Relaxed structures: F-43m GaP(110) on P21/m HfSe3(001)

3 cells of GaP(110) on 3 of HfSe3(001), with [1-1-2] along [1-10]; the film is strained by −1.1% and −3.1% in the plane and +1.5% along its normal. The learned potential PET-MAD placed the film on the substrate, for up to three pairs of terminations. DFT then relaxed up to 6 Å on each side of the interface, with the rest of the substrate held and the rest of the film rigid, and the same atoms of each slab alone.

The interface (30 Ga, 18 Hf, 30 P and 54 Se atoms), relaxed in r2SCAN+rVV10:
132
Lattice="3.723 5.3766 0 -7.4461 5.3766 0 0 0 60.48" pbc="T T F"
Se -2.799 2.143 7.135
Se 0.925 2.143 7.135
Se -6.514 5.163 7.114
Se -2.791 5.163 7.114
Se 0.932 5.163 7.114
Se -2.799 7.519 7.135
Hf -0.933 0.96 8.735
Hf -4.657 6.336 8.735
Hf -0.933 6.336 8.735
Se -4.654 3.65 9.725
Se -0.93 3.65 9.725
Se -4.654 9.026 9.725
Se -6.516 6.333 10.705
Se -2.793 6.333 10.705
Se 0.93 6.333 10.705
Hf -2.792 3.645 11.692
Hf 0.931 3.645 11.692
Hf -2.792 9.022 11.692
Se -0.931 2.452 13.29
Se -4.654 4.816 13.322
Se -0.931 4.816 13.322
Se 2.792 4.816 13.322
Se -4.654 7.828 13.29
Se -0.931 7.828 13.29
Se -6.515 6.39 16.533
Se -2.792 6.39 16.533
Se 0.931 6.39 16.533
Se -2.792 3.378 16.565
Se 0.931 3.378 16.565
Se -2.792 8.754 16.565
Hf -0.931 2.184 18.162
Hf -4.654 7.561 18.162
Hf -0.931 7.561 18.162
Se -4.654 4.875 19.141
Se -0.931 4.875 19.141
Se 2.792 4.875 19.141
Se -2.792 2.185 20.129
Se 0.931 2.185 20.129
Se -2.792 7.561 20.129
Hf -6.515 4.876 21.108
Hf -2.792 4.876 21.108
Hf 0.931 4.876 21.108
Se -4.654 3.683 22.705
Se -0.931 3.683 22.705
Se -4.654 6.047 22.737
Se -0.931 6.047 22.737
Se 2.792 6.047 22.737
Se -4.654 9.059 22.705
Se -2.792 2.244 25.948
Se 0.931 2.244 25.948
Se -2.792 7.621 25.948
Se -2.792 4.609 25.98
Se 0.931 4.609 25.98
Se -2.792 9.985 25.98
Hf -4.654 3.415 27.578
Hf -0.931 3.415 27.578
Hf -4.654 8.792 27.578
Se -4.659 6.108 28.542
Se -0.938 0.726 28.567
Se -0.916 6.106 28.551
Se -2.792 3.41 29.543
Se -2.792 8.795 29.541
Se 0.931 3.417 29.55
Hf -6.515 6.113 30.519
Hf -2.785 6.104 30.497
Hf 0.926 6.101 30.546
Se -4.654 4.918 32.064
Se -0.945 4.917 32.124
Se -4.63 7.281 32.098
Se -0.933 1.907 32.165
Se 2.803 4.924 32.188
Se -0.937 7.276 32.154
P -4.403 4.125 35.399
P 0.568 5.926 35.382
P -5.663 7.708 35.387
Ga -2.69 2.715 35.986
Ga 2.272 4.505 35.965
Ga -3.951 6.302 35.991
Ga 0.767 1.951 37.491
Ga -0.469 5.538 37.476
Ga -1.711 9.118 37.495
P -1.127 3.298 37.58
P -2.372 6.878 37.575
P -3.612 10.46 37.57
Ga -2.36 2.837 39.531
P -4.253 4.182 39.498
Ga 2.605 4.63 39.527
P 0.709 5.974 39.489
Ga -3.6 6.421 39.532
P -5.494 7.766 39.495
Ga 0.751 1.944 41.464
P -1.134 3.292 41.463
Ga -0.49 5.529 41.464
P -2.375 6.876 41.463
Ga -1.731 9.113 41.464
P -3.616 10.46 41.463
Ga -2.351 2.84 43.413
P -4.237 4.188 43.413
Ga 2.613 4.633 43.413
P 0.728 5.98 43.413
Ga -3.592 6.425 43.413
P -5.478 7.772 43.413
Ga 0.751 1.944 45.364
P -1.134 3.292 45.363
Ga -0.49 5.529 45.364
P -2.375 6.876 45.363
Ga -1.731 9.113 45.364
P -3.616 10.46 45.363
Ga -2.351 2.84 47.314
P -4.237 4.188 47.313
Ga 2.613 4.633 47.314
P 0.728 5.98 47.313
Ga -3.592 6.425 47.314
P -5.478 7.772 47.313
Ga 0.735 1.934 49.233
Ga -0.506 5.519 49.233
Ga -1.747 9.103 49.233
P -1.157 3.279 49.279
P -2.398 6.863 49.279
P -3.639 10.448 49.279
P -4.239 4.18 51.181
P 0.725 5.972 51.181
P -5.48 7.764 51.181
Ga -2.347 2.837 51.289
Ga 2.617 4.629 51.289
Ga -3.588 6.421 51.289
Ga 0.392 1.808 52.772
Ga -0.849 5.393 52.772
Ga -2.09 8.977 52.772
P -1.302 3.224 53.388
P -2.542 6.809 53.388
P -3.784 10.393 53.388

The strained slab of F-43m GaP(110) alone (30 Ga and 30 P atoms), relaxed in r2SCAN+rVV10:
60
Lattice="3.723 5.3766 0 -7.4461 5.3766 0 0 0 32" pbc="T T F"
P -4.404 4.128 7.002
P 0.56 5.92 7.001
P -5.645 7.712 7.001
Ga -2.71 2.711 7.615
Ga 2.253 4.503 7.615
Ga -3.951 6.295 7.615
Ga 0.756 1.947 9.099
Ga -0.484 5.532 9.099
Ga -1.726 9.116 9.099
P -1.136 3.291 9.202
P -2.377 6.875 9.202
P -3.619 10.459 9.203
P -4.256 4.182 11.107
P 0.708 5.975 11.107
P -5.497 7.766 11.107
Ga -2.363 2.839 11.153
Ga 2.601 4.63 11.153
Ga -3.603 6.422 11.152
Ga 0.754 1.952 13.074
P -1.131 3.299 13.074
Ga -0.487 5.536 13.074
P -2.372 6.884 13.074
Ga -1.728 9.121 13.074
P -3.613 10.468 13.074
Ga -2.348 2.848 15.024
P -4.233 4.196 15.024
Ga 2.616 4.64 15.024
P 0.731 5.988 15.024
Ga -3.589 6.432 15.024
P -5.474 7.78 15.024
Ga 0.754 1.952 16.974
P -1.131 3.299 16.974
Ga -0.487 5.536 16.974
P -2.372 6.884 16.974
Ga -1.728 9.121 16.974
P -3.613 10.468 16.974
Ga -2.348 2.848 18.924
P -4.233 4.196 18.924
Ga 2.616 4.64 18.924
P 0.731 5.988 18.924
Ga -3.589 6.432 18.924
P -5.474 7.78 18.924
Ga 0.738 1.942 20.844
Ga -0.503 5.527 20.844
Ga -1.744 9.111 20.844
P -1.154 3.287 20.89
P -2.395 6.871 20.89
P -3.636 10.455 20.89
P -4.236 4.187 22.792
P 0.728 5.979 22.792
P -5.477 7.772 22.792
Ga -2.344 2.844 22.9
Ga 2.62 4.637 22.9
Ga -3.585 6.429 22.9
Ga 0.395 1.816 24.383
Ga -0.846 5.4 24.383
Ga -2.087 8.985 24.383
P -1.298 3.232 24.999
P -2.539 6.816 24.999
P -3.78 10.401 24.999
